Relaxed crystal structures

Zr8C5 (R-3m), no spin, relaxed in r2SCAN:
{"group": "R-3m", "cell": {"a": 6.665, "c": 16.314}, "sites": [["Zr", "6c", 0, 0, 0.2433], ["Zr", "18h", 0.5042, 0.4958, 0.2459], ["C", "3a", 0, 0, 0], ["C", "3b", 0, 0, 0.5], ["C", "9d", 0.5, 0, 0.5]]}

TlDyTe2 (R-3m), relaxed in r2SCAN:
{"group": "R-3m", "cell": {"a": 4.437, "c": 24.476}, "sites": [["Tl", "3a", 0, 0, 0], ["Dy", "3b", 0, 0, 0.5], ["Te", "6c", 0, 0, 0.2376]]}

Cd5Se4S (R3m), relaxed in r2SCAN:
{"group": "R3m", "cell": {"a": 4.3, "c": 52.704}, "sites": [["Cd", "3a", 0, 0, 0], ["Cd", "3a", 0, 0, 0.1979], ["Cd", "3a", 0, 0, 0.3958], ["Cd", "3a", 0, 0, 0.599], ["Cd", "3a", 0, 0, 0.7969], ["S", "3a", 0, 0, 0.0483], ["Se", "3a", 0, 0, 0.2483], ["Se", "3a", 0, 0, 0.4462], ["Se", "3a", 0, 0, 0.6493], ["Se", "3a", 0, 0, 0.8472]]}
